Relaxed structures from a DFT study of Ti on Ga's site at the coherent twin boundary on (111) in GaP (F-43m); a rotation twin

They can include metastable forms, forms that only their symmetry keeps from distorting, and reference structures, such as a clean host or a free molecule. Many lattices were held, and may come from another functional. Learned potentials proposed many of the starting structures, and made any amorphous part.

A periodic cell with the fault and a point defect at one site (143 Ga, 144 P and 1 Ti atoms, charge +1), relaxed in r2SCAN:
288
Lattice="11.5961 -6.695 0 0 13.3901 0 0 0 37.8991" pbc="T T T"
P 5.802 -3.345 2.348
P 9.667 -3.343 2.347
P 0.005 0.003 2.347
P 3.872 0.003 2.347
P 7.735 0.003 2.349
P 9.667 3.349 2.347
P 1.938 3.353 2.347
P 5.802 3.351 2.348
P 0.004 6.698 2.348
P 3.87 6.698 2.349
P 7.733 6.698 2.347
P 1.938 10.044 2.348
Ga 7.736 -4.461 3.127
Ga 1.939 -1.114 3.123
Ga 5.804 -1.113 3.131
Ga 9.668 -1.111 3.131
Ga 0.004 2.237 3.123
Ga 3.869 2.235 3.127
Ga 7.734 2.234 3.131
Ga 1.937 5.584 3.131
Ga 5.801 5.582 3.131
Ga 9.666 5.582 3.123
Ga 0.004 8.931 3.127
Ga 3.871 8.929 3.131
P 7.729 -4.458 5.503
P 1.942 -1.117 5.5
P 5.803 -1.115 5.505
P 9.667 -1.111 5.505
P 0.003 2.241 5.5
P 3.874 2.237 5.503
P 7.732 2.233 5.505
P 1.936 5.584 5.505
P 5.799 5.58 5.505
P 9.66 5.578 5.5
P 0.003 8.923 5.503
P 3.871 8.928 5.505
Ga 9.666 -5.576 6.255
Ga 3.875 -2.233 6.29
Ga 7.738 -2.226 6.292
Ga 1.937 1.119 6.255
Ga 5.802 1.114 6.292
Ga 9.663 1.12 6.292
Ga 0.003 4.474 6.29
Ga 3.865 4.469 6.292
Ga 7.727 4.462 6.29
Ga 1.94 7.815 6.291
Ga 5.801 7.809 6.292
Ga 0.003 11.159 6.255
P 9.646 -5.567 8.656
P 3.875 -2.235 8.661
P 7.73 -2.228 8.662
P 1.955 1.129 8.656
P 5.803 1.118 8.662
P 9.664 1.114 8.662
P 0.001 4.474 8.661
P 3.869 4.467 8.662
P 7.723 4.46 8.661
P 1.935 7.808 8.661
P 5.796 7.813 8.662
P 0.001 11.137 8.656
Ga 5.806 -3.35 9.47
Ga 9.665 -3.311 9.477
Ti 0.003 0.002 9.468
Ga 3.898 -0.017 9.477
Ga 7.732 0.001 9.471
Ga 5.792 3.345 9.47
Ga 9.633 3.331 9.477
Ga 1.934 3.385 9.477
Ga 0.001 6.704 9.47
Ga 3.867 6.696 9.471
Ga 7.701 6.678 9.477
Ga 1.965 10.025 9.477
P 9.659 -3.34 11.846
P 3.872 -0.002 11.847
P 7.729 -0.001 11.843
P 11.594 -0.001 11.844
P 5.796 3.347 11.844
P 9.656 3.341 11.846
P 1.934 3.355 11.847
P 3.864 6.695 11.843
P 7.721 6.693 11.847
P 1.937 10.036 11.846
P 5.796 10.042 11.844
P -0.001 0 11.855
Ga 7.722 -2.228 12.645
Ga 11.594 -2.228 12.646
Ga 5.804 1.119 12.645
Ga 9.661 1.107 12.645
Ga 3.87 4.467 12.645
Ga 7.725 4.461 12.647
Ga 1.931 7.802 12.645
Ga 5.789 7.814 12.645
Ga 3.867 11.156 12.646
Ga 1.965 1.135 12.65
Ga 11.594 4.424 12.65
Ga 9.628 7.83 12.65
P 7.727 -2.233 15.002
P 11.592 -2.231 15.003
P 1.929 1.114 15.005
P 5.795 1.114 15.003
P 9.659 1.113 15.002
P 3.862 4.463 15.003
P 7.725 4.46 15.003
P 11.592 4.462 15.005
P 1.929 7.808 15.002
P 5.793 7.809 15.003
P 9.66 7.809 15.005
P 3.864 11.155 15.003
Ga 11.592 -4.46 15.795
Ga 5.795 -1.117 15.797
Ga 9.658 -1.118 15.797
Ga 3.866 2.232 15.796
Ga 7.727 2.229 15.797
Ga 11.592 2.225 15.796
Ga 1.93 5.578 15.797
Ga 5.793 5.578 15.797
Ga 9.655 5.575 15.795
Ga 3.861 8.924 15.797
Ga 7.722 8.927 15.796
Ga 1.933 12.27 15.795
P 11.591 -4.466 18.154
P 5.794 -1.118 18.156
P 9.659 -1.118 18.156
P 3.86 2.229 18.156
P 7.726 2.229 18.156
P 11.591 2.23 18.155
P 1.928 5.577 18.156
P 5.793 5.577 18.157
P 9.659 5.577 18.154
P 3.861 8.924 18.156
P 7.727 8.924 18.155
P 1.928 12.272 18.154
Ga 9.659 -3.35 18.947
Ga 3.861 -0.003 18.947
Ga 7.726 -0.002 18.948
Ga 11.591 -0.002 18.947
Ga 1.928 3.346 18.947
Ga 5.793 3.345 18.947
Ga 9.658 3.345 18.947
Ga 3.861 6.693 18.948
Ga 7.726 6.692 18.947
Ga 11.591 6.693 18.947
Ga 1.928 10.04 18.947
Ga 5.793 10.04 18.947
P 9.659 -3.351 21.308
P 3.86 -0.003 21.308
P 7.726 -0.003 21.309
P 11.591 -0.002 21.308
P 1.927 3.344 21.308
P 5.793 3.344 21.308
P 9.658 3.345 21.308
P 3.86 6.692 21.309
P 7.726 6.692 21.308
P 11.591 6.692 21.308
P 1.927 10.04 21.308
P 5.793 10.04 21.308
Ga 7.726 -2.235 22.098
Ga 11.591 -2.235 22.098
Ga 1.927 1.113 22.099
Ga 5.793 1.112 22.098
Ga 9.658 1.113 22.099
Ga 3.86 4.46 22.098
Ga 7.726 4.46 22.098
Ga 11.591 4.46 22.099
Ga 1.928 7.808 22.098
Ga 5.793 7.808 22.098
Ga 9.658 7.808 22.098
Ga 3.86 11.155 22.098
P 7.727 -2.234 24.461
P 11.592 -2.234 24.461
P 1.928 1.114 24.461
P 5.794 1.114 24.461
P 9.659 1.114 24.461
P 3.861 4.461 24.461
P 7.727 4.461 24.461
P 11.592 4.461 24.461
P 1.929 7.809 24.461
P 5.794 7.809 24.461
P 9.659 7.809 24.461
P 3.861 11.156 24.461
Ga 11.592 -4.465 25.25
Ga 5.794 -1.118 25.249
Ga 9.659 -1.118 25.249
Ga 3.861 2.229 25.249
Ga 7.727 2.229 25.249
Ga 11.592 2.23 25.249
Ga 1.929 5.577 25.249
Ga 5.794 5.577 25.249
Ga 9.659 5.577 25.249
Ga 3.861 8.924 25.249
Ga 7.727 8.925 25.249
Ga 1.929 12.272 25.249
P 11.595 -4.464 27.613
P 5.797 -1.117 27.613
P 9.662 -1.117 27.613
P 3.864 2.231 27.613
P 7.729 2.231 27.613
P 11.595 2.23 27.613
P 1.931 5.578 27.613
P 5.797 5.578 27.613
P 9.662 5.578 27.613
P 3.864 8.926 27.613
P 7.729 8.926 27.613
P 1.931 12.273 27.613
Ga 9.662 -3.349 28.405
Ga 3.864 -0.001 28.405
Ga 7.729 -0.001 28.405
Ga 11.594 -0.001 28.405
Ga 1.931 3.346 28.405
Ga 5.797 3.347 28.405
Ga 9.662 3.346 28.405
Ga 3.864 6.694 28.405
Ga 7.729 6.694 28.405
Ga 11.595 6.694 28.405
Ga 1.931 10.042 28.405
Ga 5.796 10.042 28.405
P 5.8 -3.347 30.783
P 9.665 -3.347 30.783
P 0.002 0.001 30.784
P 3.867 0.001 30.783
P 7.733 0.001 30.783
P 1.934 3.348 30.784
P 5.8 3.348 30.783
P 9.665 3.348 30.783
P 0.002 6.695 30.784
P 3.867 6.696 30.783
P 7.733 6.696 30.783
P 1.934 10.043 30.783
Ga 7.733 -4.463 31.57
Ga 1.935 -1.115 31.57
Ga 5.8 -1.115 31.57
Ga 9.665 -1.115 31.57
Ga 0.002 2.233 31.57
Ga 3.867 2.232 31.57
Ga 7.733 2.232 31.57
Ga 1.935 5.58 31.57
Ga 5.8 5.58 31.57
Ga 9.665 5.58 31.57
Ga 0.002 8.927 31.57
Ga 3.867 8.927 31.57
P 7.734 -4.461 33.938
P 1.936 -1.114 33.938
P 5.802 -1.114 33.938
P 9.667 -1.114 33.938
P 0.004 2.234 33.938
P 3.869 2.234 33.938
P 7.734 2.234 33.938
P 1.936 5.581 33.938
P 5.802 5.581 33.937
P 9.667 5.581 33.938
P 0.004 8.929 33.938
P 3.869 8.929 33.938
Ga 9.667 -5.577 34.721
Ga 3.869 -2.229 34.721
Ga 7.735 -2.229 34.721
Ga 1.937 1.118 34.721
Ga 5.802 1.118 34.721
Ga 9.667 1.118 34.721
Ga 0.004 4.465 34.721
Ga 3.869 4.466 34.721
Ga 7.735 4.466 34.72
Ga 1.937 7.813 34.721
Ga 5.802 7.813 34.721
Ga 0.004 11.16 34.721
P 9.668 -5.576 37.092
P 3.87 -2.229 37.092
P 7.735 -2.228 37.092
P 1.938 1.119 37.092
P 5.803 1.119 37.092
P 9.667 1.119 37.092
P 0.004 4.467 37.092
P 3.87 4.467 37.092
P 7.735 4.466 37.092
P 1.937 7.814 37.092
P 5.802 7.814 37.092
P 0.005 11.161 37.092
Ga 5.803 -3.345 37.874
Ga 9.668 -3.344 37.873
Ga 0.005 0.003 37.872
Ga 3.871 0.003 37.873
Ga 7.735 0.003 37.875
Ga 1.937 3.351 37.873
Ga 5.802 3.35 37.874
Ga 9.668 3.351 37.873
Ga 0.004 6.699 37.874
Ga 3.87 6.698 37.875
Ga 7.735 6.698 37.873
Ga 1.938 10.045 37.873

A periodic cell with the fault and a point defect at one site (143 Ga, 144 P and 1 Ti atoms, charge +1), relaxed in r2SCAN:
288
Lattice="11.5961 -6.695 0 0 13.3901 0 0 0 37.8991" pbc="T T T"
P 5.801 -3.349 2.351
P 9.666 -3.349 2.351
P 0.003 -0.002 2.351
P 3.868 -0.002 2.35
P 7.734 -0.002 2.351
P 1.936 3.346 2.35
P 5.801 3.346 2.351
P 9.666 3.346 2.351
P 0.003 6.694 2.351
P 3.868 6.693 2.351
P 7.733 6.693 2.351
P 1.935 10.041 2.351
Ga 7.734 -4.465 3.133
Ga 1.936 -1.118 3.132
Ga 5.801 -1.117 3.133
Ga 9.666 -1.117 3.133
Ga 0.003 2.231 3.132
Ga 3.868 2.23 3.131
Ga 7.734 2.23 3.133
Ga 1.936 5.578 3.133
Ga 5.801 5.578 3.133
Ga 9.666 5.578 3.133
Ga 0.003 8.926 3.133
Ga 3.868 8.925 3.133
P 7.732 -4.464 5.506
P 1.934 -1.117 5.505
P 5.8 -1.117 5.506
P 9.665 -1.116 5.507
P 0.001 2.232 5.505
P 3.868 2.232 5.505
P 7.733 2.231 5.506
P 1.934 5.579 5.506
P 5.8 5.579 5.507
P 9.665 5.578 5.506
P 0.002 8.925 5.507
P 3.867 8.925 5.506
Ga 9.664 -5.58 6.285
Ga 3.868 -2.232 6.285
Ga 7.733 -2.232 6.289
Ga 1.935 1.116 6.28
Ga 5.8 1.115 6.285
Ga 9.665 1.116 6.289
Ga 0.002 4.464 6.285
Ga 3.867 4.464 6.285
Ga 7.732 4.463 6.288
Ga 1.935 7.811 6.288
Ga 5.8 7.81 6.289
Ga 0.001 11.157 6.285
P 9.657 -5.575 8.661
P 7.729 -2.23 8.661
P 11.59 -2.227 8.661
P 1.933 1.116 8.658
P 5.804 1.12 8.661
P 9.663 1.117 8.661
P 3.871 4.468 8.661
P 7.732 4.465 8.66
P 1.933 7.81 8.66
P 5.798 7.811 8.661
P 0 11.152 8.661
P 3.865 11.152 8.661
Ga 3.874 -0.005 9.421
Ga 1.932 3.359 9.421
Ga 11.587 6.691 9.421
Ga 5.801 -3.349 9.453
Ga 9.659 -3.345 9.452
Ga 7.734 -0.001 9.453
Ga 9.66 3.346 9.453
Ga 5.802 3.351 9.452
Ga -0.001 6.7 9.453
Ga 3.866 6.699 9.453
Ga 7.727 6.694 9.453
Ga 1.932 10.039 9.452
P 9.653 -3.341 11.834
P 3.897 -0.018 11.83
P 7.734 0 11.835
P 11.592 0.009 11.835
P 9.656 3.345 11.835
P 1.93 3.39 11.83
P 5.804 3.354 11.834
P 3.864 6.703 11.835
P 7.722 6.695 11.835
P 11.558 6.676 11.83
P 1.931 10.035 11.834
P 5.8 10.04 11.835
Ga 7.722 -2.226 12.64
Ga 11.559 -2.207 12.648
Ti 1.929 1.119 12.586
Ga 5.832 1.137 12.648
Ga 9.661 1.118 12.641
Ga 11.592 4.424 12.648
Ga 3.898 4.487 12.648
Ga 7.734 4.469 12.64
Ga 1.93 7.806 12.64
Ga 5.795 7.812 12.641
Ga 9.624 7.832 12.648
Ga 3.865 11.119 12.648
P 7.727 -2.23 15
P 11.591 -2.221 15.004
P 1.929 1.118 14.987
P 5.802 1.116 15.004
P 9.66 1.118 15
P 3.863 4.473 15.004
P 7.726 4.465 15
P 11.586 4.461 15.004
P 1.929 7.814 15
P 5.794 7.813 15
P 9.652 7.81 15.004
P 3.868 11.155 15.004
Ga 7.72 -4.458 15.799
Ga 11.566 -4.446 15.797
Ga 5.799 -1.116 15.799
Ga 9.653 -1.11 15.799
Ga 3.888 2.249 15.797
Ga 7.734 2.237 15.799
Ga 11.591 2.227 15.799
Ga 1.929 5.587 15.799
Ga 5.8 5.586 15.799
Ga 9.653 5.578 15.799
Ga 3.862 8.921 15.799
Ga 1.929 12.246 15.797
P 11.594 -4.462 18.154
P 1.928 -1.111 18.154
P 5.795 -1.114 18.157
P 9.659 -1.113 18.157
P 3.859 2.233 18.154
P 7.727 2.233 18.158
P 11.591 2.233 18.157
P 1.928 5.583 18.157
P 5.793 5.583 18.157
P 9.657 5.58 18.157
P 3.861 8.928 18.158
P 7.725 8.928 18.158
Ga 9.656 -3.344 18.948
Ga 3.864 0 18.948
Ga 1.928 3.353 18.948
Ga 5.796 3.352 18.948
Ga 11.588 6.695 18.948
Ga 1.928 10.041 18.948
Ga 5.793 -3.346 18.951
Ga 7.726 0.002 18.952
Ga 11.591 0.002 18.951
Ga 9.658 3.349 18.952
Ga 3.861 6.697 18.952
Ga 7.726 6.697 18.952
P 11.594 -6.693 21.308
P 5.795 -3.346 21.311
P 9.662 -3.347 21.308
P 3.862 0.002 21.308
P 7.728 0.001 21.311
P 11.593 0.002 21.311
P 1.93 3.348 21.308
P 5.793 3.348 21.308
P 9.66 3.349 21.311
P 3.862 6.697 21.311
P 7.728 6.696 21.311
P 1.93 10.046 21.308
Ga 9.661 -5.578 22.101
Ga 3.863 -2.23 22.101
Ga 7.729 -2.231 22.101
Ga 11.594 -2.23 22.101
Ga 1.93 1.117 22.101
Ga 5.795 1.116 22.101
Ga 9.66 1.117 22.102
Ga 3.862 4.465 22.101
Ga 7.727 4.464 22.101
Ga 11.593 4.465 22.101
Ga 1.93 7.813 22.101
Ga 5.795 7.812 22.103
P 9.662 -5.579 24.462
P 3.864 -2.231 24.462
P 7.73 -2.232 24.462
P 1.931 1.116 24.462
P 5.796 1.116 24.462
P 9.662 1.116 24.463
P -0.001 4.464 24.462
P 3.864 4.463 24.462
P 7.729 4.463 24.463
P 11.595 4.464 24.462
P 1.931 7.812 24.462
P 5.797 7.811 24.464
Ga 7.73 -4.463 25.253
Ga 1.932 -1.116 25.253
Ga 5.797 -1.116 25.252
Ga 9.662 -1.116 25.253
Ga -0.001 2.232 25.253
Ga 3.864 2.232 25.253
Ga 7.729 2.232 25.253
Ga 11.595 2.232 25.253
Ga 1.932 5.58 25.252
Ga 5.796 5.579 25.253
Ga 9.662 5.579 25.252
Ga 3.864 8.927 25.253
P 7.731 -4.464 27.615
P 1.933 -1.116 27.615
P 5.798 -1.116 27.614
P 9.664 -1.116 27.615
P 0 2.231 27.615
P 3.866 2.231 27.615
P 7.731 2.231 27.615
P 1.933 5.579 27.614
P 5.798 5.579 27.615
P 9.664 5.579 27.614
P 0 8.926 27.615
P 3.865 8.926 27.615
Ga 5.798 -3.348 28.409
Ga 9.664 -3.348 28.409
Ga 0 -0.001 28.409
Ga 3.866 -0.001 28.408
Ga 7.731 -0.001 28.409
Ga 1.933 3.347 28.408
Ga 5.798 3.347 28.409
Ga 9.664 3.347 28.409
Ga 0 6.694 28.409
Ga 3.866 6.694 28.409
Ga 7.731 6.694 28.409
Ga 1.933 10.042 28.409
P 5.8 -3.349 30.786
P 9.665 -3.349 30.786
P 0.002 -0.001 30.786
P 3.867 -0.001 30.785
P 7.732 -0.001 30.785
P 1.934 3.346 30.785
P 5.8 3.346 30.786
P 9.665 3.346 30.786
P 0.002 6.694 30.786
P 3.867 6.694 30.785
P 7.732 6.694 30.785
P 1.934 10.041 30.786
Ga 7.733 -4.465 31.574
Ga 1.935 -1.117 31.574
Ga 5.8 -1.117 31.575
Ga 9.665 -1.117 31.574
Ga 0.002 2.231 31.574
Ga 3.867 2.23 31.574
Ga 7.733 2.23 31.574
Ga 1.935 5.578 31.574
Ga 5.8 5.578 31.574
Ga 9.665 5.578 31.574
Ga 0.002 8.925 31.575
Ga 3.867 8.925 31.574
P 7.733 -4.465 33.94
P 1.935 -1.118 33.94
P 5.801 -1.118 33.94
P 9.666 -1.118 33.94
P 0.003 2.23 33.94
P 3.868 2.229 33.94
P 7.733 2.23 33.94
P 1.935 5.577 33.94
P 5.801 5.577 33.94
P 9.666 5.577 33.94
P 0.003 8.925 33.94
P 3.868 8.925 33.94
Ga 9.666 -5.581 34.725
Ga 3.868 -2.234 34.725
Ga 7.734 -2.234 34.726
Ga 1.936 1.114 34.725
Ga 5.801 1.113 34.726
Ga 9.666 1.114 34.726
Ga 0.003 4.461 34.725
Ga 3.868 4.461 34.725
Ga 7.734 4.462 34.725
Ga 1.936 7.809 34.726
Ga 5.801 7.809 34.726
Ga 0.003 11.156 34.726
P 9.666 -5.581 37.095
P 3.868 -2.234 37.095
P 7.734 -2.234 37.095
P 1.936 1.114 37.095
P 5.801 1.114 37.095
P 9.666 1.114 37.095
P 0.003 4.461 37.095
P 3.868 4.461 37.095
P 7.734 4.461 37.095
P 1.936 7.809 37.095
P 5.801 7.809 37.095
P 0.003 11.156 37.095
Ga 5.801 -3.35 37.879
Ga 9.666 -3.349 37.878
Ga 0.003 -0.002 37.878
Ga 3.869 -0.002 37.878
Ga 7.734 -0.002 37.879
Ga 1.936 3.345 37.878
Ga 5.801 3.346 37.879
Ga 9.666 3.346 37.879
Ga 0.003 6.693 37.879
Ga 3.868 6.693 37.879
Ga 7.734 6.693 37.879
Ga 1.936 10.04 37.878

A periodic cell with the fault and a point defect at one site (143 Ga, 144 P and 1 Ti atoms, charge +1), relaxed in r2SCAN:
288
Lattice="11.5961 -6.695 0 0 13.3901 0 0 0 37.8991" pbc="T T T"
P 5.802 -3.349 2.348
P 9.66 -3.346 2.348
P 3.873 -0.004 2.344
P 7.734 -0.002 2.349
P 5.803 3.349 2.347
P 9.662 3.346 2.349
P 1.934 3.354 2.344
P 0.001 6.697 2.348
P 3.866 6.697 2.349
P 7.73 6.693 2.349
P 11.591 6.691 2.344
P 1.934 10.037 2.348
Ga 1.934 -1.117 3.1
Ga 5.806 -1.121 3.133
Ga 9.668 -1.114 3.135
Ga 0.001 2.231 3.1
Ga 3.867 2.231 3.1
Ga 7.732 2.227 3.135
Ga 11.594 2.233 3.136
Ga 1.934 5.587 3.133
Ga 5.796 5.581 3.135
Ga 9.657 5.574 3.134
Ga 3.87 8.928 3.135
Ga 7.732 8.922 3.136
P 11.576 -4.452 5.502
P 5.807 -1.122 5.505
P 9.662 -1.114 5.506
P 3.886 2.242 5.502
P 7.734 2.231 5.506
P 1.933 5.588 5.505
P 5.8 5.58 5.506
P 9.656 5.573 5.505
P 0 8.923 5.506
P 3.867 8.922 5.506
P 7.728 8.926 5.506
P 1.934 12.248 5.502
Ga 3.899 -2.251 6.316
Ga 7.739 -2.236 6.308
Ti 1.933 1.114 6.303
Ga 5.83 1.095 6.316
Ga 9.664 1.115 6.309
Ga 11.564 4.445 6.316
Ga 0.002 4.5 6.316
Ga 3.865 4.499 6.316
Ga 7.724 4.458 6.308
Ga 1.934 7.818 6.308
Ga 5.799 7.809 6.309
Ga 9.633 7.791 6.316
P 7.73 -2.232 8.669
P 11.59 -2.228 8.673
P 1.933 1.115 8.692
P 5.805 1.118 8.673
P 9.664 1.115 8.669
P 3.871 4.467 8.673
P 7.731 4.463 8.669
P 1.933 7.809 8.669
P 5.798 7.81 8.669
P 9.656 7.813 8.674
P -0.001 11.15 8.674
P 3.867 11.15 8.674
Ga 9.658 -3.345 9.475
Ga 3.898 -0.02 9.482
Ga 7.738 -0.003 9.474
Ga 5.804 3.35 9.475
Ga 9.657 3.343 9.474
Ga 1.933 3.384 9.482
Ga 0 6.702 9.474
Ga 3.867 6.702 9.474
Ga 7.724 6.691 9.474
Ga 11.564 6.676 9.483
Ga 1.933 10.035 9.475
Ga 5.805 10.037 9.474
P 5.798 -3.349 11.845
P 9.661 -3.347 11.845
P 3.866 -0.001 11.848
P 7.731 -0.001 11.845
P 1.932 3.348 11.848
P 5.798 3.347 11.845
P 9.662 3.346 11.845
P -0.001 6.696 11.845
P 3.865 6.695 11.845
P 7.729 6.694 11.845
P 11.594 6.694 11.849
P 1.932 10.04 11.845
Ga 7.729 -2.232 12.642
Ga 11.591 -2.23 12.641
Ga 1.932 1.115 12.64
Ga 5.802 1.117 12.641
Ga 9.662 1.115 12.642
Ga 3.868 4.465 12.641
Ga 7.731 4.463 12.642
Ga 11.595 4.457 12.641
Ga 1.932 7.809 12.642
Ga 5.797 7.81 12.642
Ga 9.658 7.812 12.641
Ga 3.865 11.152 12.641
P 7.73 -2.233 15
P 1.932 1.115 14.998
P 5.797 1.114 14.999
P 9.663 1.115 15
P -0.001 4.463 14.999
P 3.864 4.462 14.999
P 7.729 4.462 15
P 11.595 4.463 14.999
P 1.931 7.81 15
P 5.797 7.81 15
P 9.663 7.809 14.999
P 3.865 11.157 14.999
Ga 11.595 -4.464 15.791
Ga 5.797 -1.117 15.791
Ga 9.662 -1.117 15.792
Ga 3.864 2.23 15.791
Ga 7.73 2.23 15.792
Ga 11.595 2.23 15.792
Ga 1.932 5.578 15.792
Ga 5.797 5.578 15.792
Ga 9.661 5.577 15.791
Ga 3.864 8.925 15.792
Ga 7.729 8.925 15.792
Ga 1.932 12.272 15.791
P 5.797 -1.117 18.153
P 9.662 -1.118 18.153
P -0.001 2.23 18.152
P 3.864 2.23 18.152
P 7.729 2.23 18.153
P 11.595 2.231 18.153
P 1.931 5.577 18.153
P 5.796 5.577 18.153
P 9.662 5.577 18.153
P 3.864 8.925 18.153
P 7.73 8.925 18.153
P 1.931 12.273 18.152
Ga 9.662 -3.35 18.943
Ga 3.864 -0.002 18.943
Ga 7.729 -0.002 18.943
Ga 11.595 -0.001 18.943
Ga 1.931 3.346 18.943
Ga 5.796 3.346 18.943
Ga 9.661 3.346 18.943
Ga 3.864 6.693 18.943
Ga 7.729 6.693 18.943
Ga 11.595 6.693 18.943
Ga 1.931 10.041 18.943
Ga 5.797 10.041 18.943
P 11.595 -6.695 21.306
P 5.797 -3.348 21.306
P 9.662 -3.348 21.306
P 3.864 0 21.306
P 7.729 0 21.306
P 11.595 0 21.306
P 1.931 3.347 21.306
P 5.797 3.347 21.306
P 9.662 3.347 21.306
P 3.864 6.695 21.306
P 7.729 6.695 21.306
P 1.931 10.042 21.306
Ga 9.662 -5.579 22.095
Ga 3.864 -2.232 22.095
Ga 7.73 -2.232 22.095
Ga 11.595 -2.232 22.095
Ga 1.931 1.116 22.095
Ga 5.797 1.115 22.095
Ga 9.662 1.116 22.095
Ga 3.864 4.463 22.095
Ga 7.729 4.463 22.095
Ga 11.595 4.463 22.095
Ga 1.931 7.811 22.095
Ga 5.797 7.81 22.095
P 9.662 -5.579 24.46
P 3.864 -2.231 24.46
P 7.73 -2.231 24.46
P 1.932 1.116 24.46
P 5.797 1.116 24.46
P 9.662 1.116 24.46
P -0.001 4.464 24.46
P 3.864 4.464 24.46
P 7.73 4.464 24.46
P 1.932 7.811 24.46
P 5.797 7.811 24.46
P -0.001 11.159 24.46
Ga 7.73 -4.463 25.247
Ga 11.595 -4.463 25.247
Ga 1.932 -1.116 25.247
Ga 5.797 -1.115 25.247
Ga 9.662 -1.115 25.247
Ga 3.864 2.232 25.247
Ga 7.73 2.232 25.247
Ga 11.595 2.232 25.247
Ga 1.932 5.58 25.247
Ga 5.797 5.58 25.247
Ga 9.662 5.58 25.247
Ga 3.864 8.927 25.247
P 7.73 -4.462 27.612
P 1.932 -1.115 27.613
P 5.798 -1.115 27.612
P 9.663 -1.115 27.612
P 0 2.233 27.613
P 3.865 2.233 27.613
P 7.73 2.233 27.612
P 1.932 5.58 27.612
P 5.798 5.58 27.612
P 9.663 5.58 27.612
P 0 8.928 27.612
P 3.865 8.928 27.612
Ga 5.797 -3.347 28.403
Ga 9.663 -3.347 28.403
Ga -0.001 0.001 28.403
Ga 3.865 0.001 28.403
Ga 7.73 0.001 28.403
Ga 1.932 3.349 28.403
Ga 5.797 3.348 28.403
Ga 9.663 3.348 28.403
Ga -0.001 6.696 28.403
Ga 3.865 6.696 28.403
Ga 7.73 6.696 28.403
Ga 1.932 10.043 28.403
P 5.799 -3.346 30.783
P 9.664 -3.346 30.783
P 0.001 0.001 30.784
P 3.866 0.001 30.783
P 7.731 0.001 30.783
P 1.933 3.349 30.783
P 5.799 3.349 30.784
P 9.664 3.349 30.783
P 0.001 6.696 30.783
P 3.866 6.696 30.783
P 7.731 6.696 30.783
P 1.933 10.044 30.783
Ga 7.732 -4.462 31.568
Ga 1.934 -1.115 31.568
Ga 5.799 -1.115 31.568
Ga 9.664 -1.115 31.568
Ga 0.001 2.233 31.568
Ga 3.866 2.233 31.568
Ga 7.732 2.233 31.568
Ga 1.934 5.58 31.568
Ga 5.799 5.581 31.568
Ga 9.664 5.58 31.568
Ga 0.001 8.928 31.568
Ga 3.866 8.928 31.568
P 7.732 -4.463 33.937
P 1.934 -1.115 33.938
P 5.8 -1.115 33.938
P 9.665 -1.115 33.937
P 0.001 2.233 33.938
P 3.867 2.232 33.937
P 7.732 2.232 33.937
P 1.934 5.58 33.938
P 5.8 5.58 33.937
P 9.664 5.58 33.938
P 0.001 8.927 33.937
P 3.867 8.927 33.937
Ga 9.664 -5.578 34.718
Ga 3.867 -2.231 34.718
Ga 7.733 -2.231 34.719
Ga 1.934 1.117 34.718
Ga 5.8 1.116 34.718
Ga 9.665 1.117 34.719
Ga 0.001 4.464 34.718
Ga 3.867 4.465 34.718
Ga 7.732 4.464 34.719
Ga 1.934 7.812 34.719
Ga 5.8 7.811 34.719
Ga 0.001 11.159 34.718
P 9.663 -5.579 37.091
P 3.868 -2.233 37.091
P 7.733 -2.232 37.092
P 1.934 1.116 37.091
P 5.802 1.115 37.091
P 9.665 1.116 37.092
P 0.001 4.465 37.091
P 3.868 4.465 37.091
P 7.733 4.463 37.092
P 1.935 7.811 37.092
P 5.8 7.811 37.091
P 0.001 11.157 37.091
Ga 5.801 -3.349 37.874
Ga 9.666 -3.348 37.87
Ga 0 -0.001 37.866
Ga 3.869 -0.001 37.867
Ga 7.734 0 37.875
Ga 1.935 3.35 37.867
Ga 5.799 3.347 37.869
Ga 9.664 3.347 37.875
Ga 0.002 6.697 37.874
Ga 3.868 6.697 37.875
Ga 7.731 6.695 37.875
Ga 1.935 10.043 37.87
